Relaxed structures: Pnma IrSi(101) on Fm-3m Cu(111)

2 cells of IrSi(101) on 10 of Cu(111), with [010] along [2-31]; the film is strained by +4.4% and −2.4% in the plane and −0.7% along its normal. The learned potential PET-MAD placed the film on the substrate, for up to three pairs of terminations. DFT then relaxed up to 6 Å on each side of the interface, with the rest of the substrate held and the rest of the film rigid, and the same atoms of each slab alone.

The interface (60 Cu, 24 Ir and 24 Si atoms), relaxed in r2SCAN+rVV10:
108
Lattice="-1.262 6.5574 0 -7.5718 -4.3716 0 0 0 36" pbc="T T F"
Cu -7.571 -1.462 6.52
Cu -5.047 -1.462 6.52
Cu -6.309 0.724 6.52
Cu -3.785 0.724 6.52
Cu -1.261 0.724 6.52
Cu -7.571 2.909 6.52
Cu -5.047 2.909 6.52
Cu -2.523 2.909 6.52
Cu -3.785 5.095 6.52
Cu -1.261 5.095 6.52
Cu -7.572 -2.92 8.547
Cu -6.31 -0.734 8.547
Cu -3.786 -0.734 8.547
Cu -7.572 1.452 8.547
Cu -5.048 1.452 8.547
Cu -2.524 1.452 8.547
Cu -6.31 3.638 8.547
Cu -3.786 3.638 8.547
Cu -1.262 3.638 8.547
Cu -2.524 5.823 8.547
Cu -7.567 -4.369 10.58
Cu -6.305 -2.184 10.58
Cu -3.781 -2.184 10.58
Cu -7.567 0.002 10.58
Cu -5.043 0.002 10.58
Cu -2.519 0.002 10.58
Cu -6.305 2.188 10.58
Cu -3.781 2.188 10.58
Cu -1.257 2.188 10.58
Cu -2.519 4.374 10.58
Cu -7.588 -1.469 12.63
Cu -5.05 -1.446 12.63
Cu -2.52 -1.434 12.633
Cu -6.327 0.727 12.619
Cu -3.786 0.745 12.616
Cu -1.254 0.733 12.643
Cu -5.064 2.934 12.604
Cu -2.534 2.919 12.63
Cu -1.269 5.101 12.628
Cu -6.313 -3.637 12.661
Cu -5.082 1.478 14.606
Cu -3.813 3.661 14.642
Cu -5.055 -2.879 14.713
Cu -6.359 -0.763 14.653
Cu -3.785 -0.691 14.664
Cu -7.59 1.437 14.696
Cu -2.505 1.452 14.678
Cu -1.281 3.622 14.678
Cu -2.508 5.837 14.717
Cu -7.564 -2.928 14.758
Cu -5.194 0.022 16.58
Cu -3.828 2.143 16.601
Cu -3.766 -2.069 16.736
Cu -7.626 -0.012 16.743
Cu -6.347 2.21 16.702
Cu -2.511 4.344 16.689
Cu -2.454 0.03 16.806
Cu -8.791 2.205 16.839
Cu -1.28 2.17 16.803
Cu -6.311 -2.166 16.926
Si -4.083 -0.254 18.49
Si -4.996 2.943 18.471
Si -1.289 3.681 18.773
Ir -6.493 -0.416 19.044
Si -0.928 0.325 18.983
Ir -2.859 1.861 19.023
Ir -3.478 4.826 19.045
Ir -7.328 2.751 19.101
Ir -0.591 2.118 20.675
Ir -1.202 5.204 20.7
Si -5.762 -2.066 20.829
Ir -4.288 -0.173 20.785
Ir -5.047 3.125 20.795
Si -6.366 1.177 20.879
Si -2.875 1.74 21.469
Si -3.493 4.975 21.49
Si -0.603 0.322 22.354
Si -1.296 3.576 22.445
Si -5.336 -0.276 22.971
Si -6.045 3.001 22.973
Ir -6.765 -2.157 23.128
Ir -2.904 0.022 23.142
Ir -7.369 1.039 23.134
Ir -3.587 3.278 23.165
Ir -4.509 -1.895 24.812
Ir -0.725 0.315 24.848
Ir -5.14 1.384 24.812
Ir -1.357 3.593 24.848
Si -2.707 1.67 25.018
Si -3.338 4.949 25.018
Si -6.8 -2.208 25.576
Si -7.431 1.071 25.576
Si -5.208 -0.339 26.503
Si -5.839 2.94 26.503
Si -1.719 0.182 27.133
Si -2.35 3.46 27.133
Ir -3.155 -1.729 27.178
Ir -3.786 1.55 27.178
Ir -6.861 -3.926 27.252
Ir -7.492 -0.648 27.252
Ir -1.492 1.867 28.782
Ir -2.123 5.146 28.782
Ir -5.204 -0.339 28.919
Ir -5.835 2.94 28.919
Si -6.699 -2.238 29.062
Si -7.33 1.041 29.062
Si -3.148 -1.666 29.535
Si -3.779 1.613 29.535

The strained slab of Pnma IrSi(101) alone (24 Ir and 24 Si atoms), relaxed in r2SCAN+rVV10:
48
Lattice="-1.262 6.5574 0 -7.5718 -4.3716 0 0 0 25.6" pbc="T T F"
Si -4.345 -0.255 7.222
Si -5.187 3.036 7.285
Si -1.45 3.596 7.603
Ir -3.117 1.842 7.85
Ir -3.598 4.842 7.822
Si -1.012 0.298 7.857
Ir -6.64 -0.522 7.994
Ir -7.43 2.816 8.097
Ir -0.775 2.099 9.5
Ir -1.285 5.18 9.493
Ir -4.285 -0.281 9.564
Si -6.41 1.184 9.635
Ir -5.111 3.209 9.648
Si -5.913 -2.048 9.692
Si -3.058 1.728 10.255
Si -3.549 4.978 10.269
Si -0.681 0.304 11.179
Si -1.414 3.573 11.266
Si -5.38 -0.274 11.761
Si -6.144 3 11.801
Ir -6.874 -2.126 11.929
Ir -7.414 1.009 11.911
Ir -2.971 0.009 11.967
Ir -3.672 3.287 12.001
Ir -4.589 -1.892 13.621
Ir -5.22 1.386 13.621
Ir -0.805 0.317 13.657
Ir -1.437 3.596 13.657
Si -2.787 1.673 13.827
Si -3.418 4.951 13.827
Si -6.88 -2.205 14.385
Si -7.511 1.073 14.385
Si -5.288 -0.336 15.313
Si -5.919 2.942 15.313
Si -1.799 0.184 15.942
Si -2.43 3.463 15.942
Ir -3.235 -1.727 15.988
Ir -3.866 1.552 15.988
Ir -6.941 -3.924 16.062
Ir -7.572 -0.645 16.062
Ir -1.572 1.87 17.592
Ir -2.203 5.148 17.592
Ir -5.284 -0.336 17.729
Ir -5.915 2.942 17.729
Si -6.779 -2.235 17.872
Si -7.41 1.043 17.872
Si -3.228 -1.663 18.345
Si -3.859 1.615 18.345
